Relaxed structures from a DFT study of interstitial Ga in Ga2O3 (C2/m)

They can include metastable forms and reference structures, such as a clean host or a free molecule. Learned potentials proposed many of the starting structures, and made any amorphous part.

A periodic cell (Ga69O102, charge +1), relaxed in r2SCAN:
171
Lattice="-3.3555 -4.5596 -11.2827 -1.3864 -12.1589 5.6413 -10.8701 6.0794 -5.6413" pbc="T T T"
Ga -13.541 -1.527 -15.255
Ga -13.518 1.5 -15.265
O -13.024 -4.578 -13.497
O -13.039 -1.538 -13.493
O -13.071 1.474 -13.489
Ga -10.18 -0.004 -12.952
Ga -10.18 -3.043 -12.933
O -9.192 -1.523 -12.659
O -9.192 -4.565 -12.645
Ga -13.39 -3.05 -12.352
Ga -13.411 -6.082 -12.342
Ga -13.396 -0.024 -12.324
O -5.402 -4.575 -11.652
O -11.516 -3.045 -11.644
O -11.51 0.001 -11.638
O -11.517 -6.077 -11.547
O -13.573 -7.587 -10.958
O -13.566 -4.575 -10.957
O -7.448 -6.088 -10.901
O -7.478 -3.066 -10.909
O -13.566 -1.533 -10.926
Ga -11.677 -10.653 -10.254
Ga -5.596 -3.081 -10.26
Ga -11.704 -7.628 -10.232
Ga -5.552 -6.095 -10.226
Ga -11.703 -4.529 -10.225
Ga -11.667 -1.497 -10.246
Ga -11.681 1.527 -10.23
O -9.804 -7.572 -9.868
O -3.654 -6.09 -9.906
O -9.8 -4.569 -9.865
O -9.761 -1.507 -9.902
O -9.767 1.523 -9.904
Ga -8.804 -9.106 -9.616
Ga -8.771 -6.072 -9.616
Ga -8.8 -3.036 -9.587
Ga -8.77 0.008 -9.603
O -12.061 -12.151 -9.076
O -11.965 -9.142 -9.097
O -5.913 -7.61 -9.068
O -5.927 -4.585 -9.066
O -11.963 -3.008 -9.096
O -5.963 -1.55 -9.149
O -12.045 0.012 -9.082
O -12.021 3.046 -9.077
O -12.142 -6.072 -8.861
O -14.216 -7.913 -8.115
O -8.312 -12.171 -7.856
O -8.255 -9.144 -7.869
O -8.357 -6.067 -7.833
O -8.24 -2.988 -7.838
O -8.297 0.014 -7.826
Ga -13.783 -6.08 -7.619
Ga -5.638 -1.604 -7.368
Ga -5.454 -10.65 -7.329
Ga -11.577 -9.139 -7.315
Ga -5.413 -7.618 -7.306
Ga -5.402 -4.574 -7.307
Ga -11.584 -3.009 -7.314
Ga -11.589 0.02 -7.308
Ga -11.58 3.055 -7.298
Ga -11.157 -6.066 -7.211
O -4.46 -3.004 -7.057
O -4.454 -12.163 -7.006
O -10.573 -10.648 -7.021
O -4.432 -9.146 -7.031
O -10.465 -7.7 -7.024
O -4.432 -6.098 -7.01
O -10.455 -4.435 -7.018
O -10.589 -1.494 -7.012
O -10.591 1.532 -7.011
O -10.584 4.576 -7.029
Ga -8.68 -13.664 -6.66
Ga -8.663 -10.648 -6.708
Ga -8.584 -7.634 -6.7
Ga -8.571 -4.51 -6.674
Ga -2.536 -3.067 -6.727
Ga -8.7 -1.499 -6.655
Ga -8.705 1.532 -6.662
O -6.78 -13.68 -6.011
O -6.771 -10.656 -6.015
O -12.905 -9.097 -6.003
O -6.761 -7.586 -6.013
O -12.611 -6.074 -6.015
O -6.741 -4.556 -5.996
O -6.833 1.562 -5.962
O -6.82 -1.54 -5.946
O -8.844 -12.161 -5.297
O -8.823 -9.124 -5.303
O -8.824 -6.068 -5.295
O -2.701 -4.561 -5.294
O -8.822 -3.022 -5.26
O -8.842 0.007 -5.267
O -8.859 3.057 -5.276
O -2.753 -1.627 -5.187
Ga -6.96 -12.162 -4.62
Ga -6.974 -9.096 -4.62
Ga -13.03 -7.609 -4.601
Ga -6.94 -6.068 -4.586
Ga -6.959 -3.028 -4.554
Ga -6.931 0.005 -4.602
Ga -6.973 3.055 -4.584
O -4.909 0.004 -4.37
O -5.091 -15.268 -4.331
O -5.087 -9.059 -4.335
O -11.129 -7.607 -4.254
O -5.035 -6.074 -4.268
O -11.14 -4.557 -4.25
O -11.171 -1.525 -4.267
O -11.171 1.51 -4.256
O -5.045 -12.162 -4.221
O -5.06 -3.072 -4.247
Ga -4.119 -13.756 -4.116
Ga -4.116 -10.571 -4.122
Ga -10.144 -9.127 -3.976
Ga -4.034 -7.587 -3.985
Ga -10.142 -6.08 -3.975
Ga -4.026 -4.571 -3.98
Ga -10.166 -3.035 -3.973
Ga -10.181 -0.007 -3.974
Ga -4.081 -1.59 -3.86
O -7.36 -10.617 -3.506
O -7.32 -7.585 -3.441
O -7.317 -4.557 -3.43
O -7.238 -1.489 -3.401
O -7.24 1.506 -3.433
O -3.351 -10.326 -2.477
O -9.682 -9.125 -2.196
O -3.583 -7.555 -2.213
O -9.689 -6.08 -2.203
O -3.572 -4.543 -2.202
O -9.666 -3.026 -2.209
O -3.577 -1.526 -2.137
O -3.578 1.519 -2.143
Ga -7.021 -10.56 -1.727
Ga -6.828 -7.591 -1.671
Ga -6.834 -4.558 -1.664
Ga -6.843 -1.52 -1.609
O -6.21 -12.16 -1.443
O -5.857 -9.149 -1.427
O -5.841 -6.074 -1.382
O -11.964 -4.552 -1.4
O -5.848 -3.039 -1.347
Ga -3.934 -9.092 -1.094
Ga -10.046 -4.561 -1.07
Ga -10.06 -7.593 -1.05
Ga -3.934 -6.062 -1.048
Ga -3.934 -3.056 -1.008
Ga -3.941 -0.006 -0.994
Ga -4.633 -12.16 -0.503
O -2.043 -9.14 -0.37
O -8.166 -7.595 -0.363
O -2.045 -6.074 -0.359
O -8.168 -4.553 -0.364
O -2.037 -3.045 -0.344
O -4.096 -7.597 0.333
O -4.146 -10.528 0.447
O -10.22 -6.068 0.353
O -4.106 -4.549 0.363
Ga -2.168 -10.629 1.03
Ga -2.21 -7.599 1.032
Ga -2.208 -4.564 1.051
O -6.452 -9.076 1.379
O -6.413 -6.074 1.359
Ga -5.414 -7.58 1.652
Ga -5.473 -10.555 1.775
O -2.556 -12.156 2.16
O -2.548 -9.118 2.188
O -2.566 -6.091 2.189
Ga -2.099 -12.148 3.956
Ga -2.1 -9.116 3.958
